Relaxed structures from a DFT study of these cases:
- (cyclopentadienyl)tris(dimethylamido)hafnium adsorbed on a full inhibitor layer of methanethiol (bound by MeSH + OH* → CH3S* + H2O; 3.3 per nm²) on amorphous HfO2 with 6.7 OH per nm²
- the reaction [CH3S]* + HfCp(NMe2)3 → NMe2* + [CH3S]Hf(C5H5)(NMe2)2 (HfCp(NMe2)3 = (cyclopentadienyl)tris(dimethylamido)hafnium) at a full inhibitor layer of methanethiol (bound by MeSH + OH* → CH3S* + H2O; 3.3 per nm²) on amorphous HfO2 with 6.7 OH per nm²
- the reaction O-H* + HfCp(NMe2)3 → O-Hf(C5H5)(NMe2)2* + HNMe2 (HfCp(NMe2)3 = (cyclopentadienyl)tris(dimethylamido)hafnium) at a full inhibitor layer of methanethiol (bound by MeSH + OH* → CH3S* + H2O; 3.3 per nm²) on amorphous HfO2 with 6.7 OH per nm²
- (cyclopentadienyl)tris(dimethylamido)hafnium adsorbed on a full inhibitor layer of methanethiol (bound by MeSH + OH* → CH3S* + H2O; 3.3 per nm²), less one molecule per cell, on amorphous HfO2 with 6.7 OH per nm²
- the reaction O-H* + HfCp(NMe2)3 → O-Hf(C5H5)(NMe2)2* + HNMe2 (HfCp(NMe2)3 = (cyclopentadienyl)tris(dimethylamido)hafnium) at a full inhibitor layer of methanethiol (bound by MeSH + OH* → CH3S* + H2O; 3.3 per nm²), less one molecule per cell, on amorphous HfO2 with 6.7 OH per nm²
- the reaction [CH3S]* + HfCp(NMe2)3 → NMe2* + [CH3S]Hf(C5H5)(NMe2)2 (HfCp(NMe2)3 = (cyclopentadienyl)tris(dimethylamido)hafnium) at a full inhibitor layer of methanethiol (bound by MeSH + OH* → CH3S* + H2O; 3.3 per nm²), less one molecule per cell, on amorphous HfO2 with 6.7 OH per nm²

They can include metastable forms and reference structures, such as a clean host or a free molecule. Learned potentials proposed many of the starting structures, and made any amorphous part.

A slab (C14H43Hf29N3O60S3), relaxed in r2SCAN+rVV10 with the first 49 atoms held:
152
Lattice="11.0452 0 0 -0.3012 10.8186 0 0 0 32.5" pbc="T T F"
H 3.936 6.808 6
O 4.147 7.473 6.655
H 0.503 1.544 7.021
H 2.618 3.776 7.005
O 1.034 0.885 7.479
O 1.971 3.436 7.627
H 6.892 8.544 7.691
O 1.544 9.102 7.869
O 9.528 8.735 8.066
Hf 3.057 7.979 8.209
H 4.377 10.627 8.22
O 2.018 6.307 8.3
O 4.565 9.685 8.312
O 6.901 8.257 8.61
Hf -0.088 9.996 8.559
O 10.165 4.413 8.75
Hf 2.333 1.742 8.914
O 4.261 1.958 8.916
Hf 1.026 4.792 8.981
H 6.879 6.044 8.958
O 9.872 0.572 9.287
O 6.962 5.309 9.578
O 7.571 2.533 9.751
Hf 8.725 8.243 9.782
O 1.72 0.124 9.932
Hf 5.617 9.168 10.042
O 1.548 3.061 10.13
Hf 8.717 4.309 10.109
O 3.958 7.954 10.117
Hf 5.618 2.347 10.356
O 9.403 6.454 10.389
O 10.53 9.066 10.431
O 5.564 0.263 10.567
Hf 8.797 1.012 10.78
O 7.66 9.826 10.836
O 0.983 5.385 10.872
O 5.046 4.194 10.951
O 6.887 7.56 10.973
O 9.74 2.813 11.216
Hf 6.206 5.764 11.69
O 1.466 8.172 11.661
Hf 0.733 10.249 11.7
Hf -0.152 6.857 11.828
Hf 0.517 3.438 11.92
O 7.726 4.499 11.956
O 4.279 2.079 12.061
O 6.846 1.814 12.203
Hf 3.387 7.977 12.179
O 5.192 9.052 12.168
O 9.959 0.185 12.263
O 1 1.495 12.354
O 4.178 6.147 12.361
O 10.286 5.031 12.595
O 2.799 10.188 12.586
Hf 5.129 0.314 12.68
Hf 7.381 8.723 12.735
Hf 4.034 3.964 12.81
O 9.39 8.113 12.797
O 2.055 4.123 13.183
O 6.825 6.867 13.386
O 6.656 10.456 13.538
Hf 7.382 3.177 13.609
O 5.781 4.399 13.636
O 0.415 9.888 13.707
O 0.383 6.856 13.907
Hf 10.772 1.069 13.989
O -0.022 3.143 14.246
O 8.832 1.78 14.294
O 3.036 8.078 14.256
O 4.416 0.154 14.646
O 3.817 2.802 14.587
Hf 10.282 5.136 14.575
Hf 10.129 8.598 14.748
Hf 2.218 10.076 14.73
O 8.307 4.718 14.765
O 7.887 8.718 14.909
O 1.556 1.152 15.055
O 6.455 1.927 15.073
Hf 7.878 0.231 15.161
Hf 1.926 3.336 15.151
Hf 7.468 6.625 15.241
H 4.909 7.75 15.312
Hf 1.912 6.805 15.401
O 9.579 10.53 15.366
O 3.305 5.211 15.452
O 9.476 6.824 15.608
O 0.816 5.031 15.831
O 0.911 8.585 15.825
O 5.508 7.239 15.879
Hf 4.642 1.704 16.006
H 9.682 3.319 16.845
O 2.824 2.681 16.946
Hf 4.633 5.588 16.911
O 6.791 5.55 16.91
H 7.111 4.647 17.022
O 5.252 3.491 17.135
O 3.036 7.076 17.122
H 10.226 1.667 17.193
S 3.079 10.38 17.226
H 1.133 0.438 17.384
S 6.739 0.408 17.444
H 3.151 7.957 17.515
H 2.214 2.377 17.631
C 9.887 2.602 17.643
H 5.972 8.845 17.607
H 4.869 3.359 18.014
C 1.465 10.644 18.027
H 0.994 9.67 18.15
H 8.958 2.417 18.181
C 6.28 9.624 18.301
S 0.119 3.321 18.728
H 7.238 9.369 18.756
H 1.899 0.306 18.995
N 4.44 5.591 18.978
H 9.558 0.24 19.101
H 5.525 9.73 19.078
H 2.402 6.089 19.192
H 6.439 4.961 19.271
H 3.736 1.675 19.617
C 5.56 5.258 19.844
C 3.308 5.995 19.789
H 2.836 3.131 20.08
C 9.681 0.455 20.152
H 3.492 6.961 20.292
C 3.25 2.191 20.463
H 8.291 2.17 20.458
H 5.307 4.437 20.535
H 5.852 6.117 20.47
H 3.11 5.262 20.584
H 2.927 10.349 20.71
H -0.149 9.786 20.793
C 9.012 1.478 20.87
Hf 0.371 2.174 20.908
C 10.238 10.603 21.046
N 2.221 1.354 21.068
H 4.033 2.447 21.19
H 9.843 4.598 21.348
C 2.797 0.115 21.538
H -0.006 5.826 21.751
N 0.64 3.837 22.036
H 1.75 10.318 22.038
C 10.642 4.846 22.052
C 9.46 1.44 22.211
H 3.611 0.306 22.252
C 10.419 0.399 22.317
H 2.133 5.134 22.768
H 2.477 3.4 22.943
H 9.144 2.097 23.007
C 1.688 4.151 22.982
H 10.197 4.957 23.053
H 10.954 0.124 23.214
H 1.304 4.19 24.013

A slab (C4H23Hf28NO60S2), relaxed in r2SCAN+rVV10 with the first 49 atoms held:
118
Lattice="11.0452 0 0 -0.3012 10.8186 0 0 0 32.5" pbc="T T F"
H 3.936 6.808 6
O 4.147 7.473 6.655
H 0.503 1.544 7.021
H 2.618 3.776 7.005
O 1.034 0.885 7.479
O 1.971 3.436 7.627
H 6.892 8.544 7.691
O 1.544 9.102 7.869
O 9.528 8.735 8.066
Hf 3.057 7.979 8.209
H 4.377 10.627 8.22
O 2.018 6.307 8.3
O 4.565 9.685 8.312
O 6.901 8.257 8.61
Hf -0.088 9.996 8.559
O 10.165 4.413 8.75
Hf 2.333 1.742 8.914
O 4.261 1.958 8.916
Hf 1.026 4.792 8.981
H 6.879 6.044 8.958
O 9.872 0.572 9.287
O 6.962 5.309 9.578
O 7.571 2.533 9.751
Hf 8.725 8.243 9.782
O 1.72 0.124 9.932
Hf 5.617 9.168 10.042
O 1.548 3.061 10.13
Hf 8.717 4.309 10.109
O 3.958 7.954 10.117
Hf 5.618 2.347 10.356
O 9.403 6.454 10.389
O 10.53 9.066 10.431
O 5.564 0.263 10.567
Hf 8.797 1.012 10.78
O 7.66 9.826 10.836
O 0.983 5.385 10.872
O 5.046 4.194 10.951
O 6.887 7.56 10.973
O 9.74 2.813 11.216
Hf 6.206 5.764 11.69
O 1.466 8.172 11.661
Hf 0.733 10.249 11.7
Hf -0.152 6.857 11.828
Hf 0.517 3.438 11.92
O 7.726 4.499 11.956
O 4.279 2.079 12.061
O 6.846 1.814 12.203
Hf 3.387 7.977 12.179
O 5.192 9.052 12.168
O 9.963 0.188 12.264
O 1.002 1.498 12.355
O 4.176 6.147 12.358
O 10.286 5.031 12.6
O 2.798 10.186 12.585
Hf 5.132 0.315 12.679
Hf 7.382 8.725 12.732
Hf 4.028 3.963 12.8
O 9.391 8.112 12.798
O 2.049 4.144 13.19
O 6.819 6.871 13.392
O 6.66 10.457 13.533
Hf 7.373 3.179 13.61
O 5.773 4.404 13.625
O 0.416 9.886 13.708
O 0.383 6.852 13.914
Hf 10.777 1.069 13.993
O 8.832 1.785 14.29
O -0.024 3.141 14.252
O 3.028 8.066 14.256
O 4.419 0.134 14.642
O 3.808 2.797 14.564
Hf 10.276 5.131 14.583
Hf 10.13 8.6 14.749
Hf 2.214 10.074 14.737
O 8.299 4.72 14.778
O 7.889 8.725 14.908
O 1.581 1.154 15.043
O 6.438 1.918 15.044
Hf 7.882 0.24 15.156
Hf 1.924 3.331 15.15
Hf 7.468 6.648 15.245
Hf 1.908 6.808 15.412
H 4.948 7.83 15.39
O 9.579 10.533 15.355
O 3.297 5.187 15.524
O 9.475 6.827 15.611
O 0.909 8.581 15.834
O 0.807 5.026 15.851
O 5.539 7.286 15.932
Hf 4.617 1.691 15.987
H 7.218 4.678 16.914
Hf 4.642 5.624 16.936
O 6.812 5.55 16.924
O 2.721 2.604 16.956
O 5.159 3.499 17.09
O 3.057 7.12 17.115
S 3.116 10.382 17.21
S 6.753 0.529 17.429
H 3.177 8.019 17.467
H 1.377 0.729 17.715
H 3.016 3.198 17.654
H 5.772 3.308 17.808
H 6.001 8.988 17.779
H 0.992 9.817 18.145
C 1.607 10.715 18.169
C 6.32 9.816 18.409
H 7.288 9.601 18.858
N 4.379 5.584 18.981
H 2.18 0.141 19.194
H 2.438 6.354 19.212
H 5.579 9.973 19.189
H 6.328 4.802 19.256
C 5.399 4.959 19.808
C 3.246 5.941 19.812
H 5.068 3.991 20.217
H 2.857 5.065 20.355
H 3.528 6.684 20.573
H 5.653 5.598 20.665

A molecule (C10H20HfN2S), relaxed in r2SCAN+rVV10:
34
C10H20HfN2S
C 0.71 0.859 -2.993
S -1.004 0.709 -2.365
H 1.331 0.025 -2.667
H 0.67 0.86 -4.082
H 1.154 1.791 -2.648
Hf -0.507 0.06 -0.064
C -1.877 -0.479 1.943
C -1.902 0.938 1.843
C -2.624 1.277 0.682
C -3.043 0.074 0.058
C -2.601 -1.009 0.851
H -1.403 -1.049 2.729
H -1.436 1.627 2.531
H -2.802 2.273 0.306
H -3.604 0.003 -0.861
H -2.75 -2.056 0.637
C 0.425 -2.663 -1.379
N 0.434 -1.718 -0.284
C 1.016 -2.288 0.916
H -0.018 -2.21 -2.266
H 1.445 -2.991 -1.627
H -0.153 -3.567 -1.133
H 0.469 -3.18 1.257
H 2.062 -2.582 0.752
H 1.016 -1.562 1.737
C 0.826 2.709 0.811
N 1.011 1.314 0.461
C 2.415 0.956 0.526
H 1.415 3.362 0.151
H -0.219 3.006 0.712
H 1.146 2.918 1.843
H 2.564 -0.083 0.23
H 2.822 1.09 1.539
H 3.014 1.586 -0.147
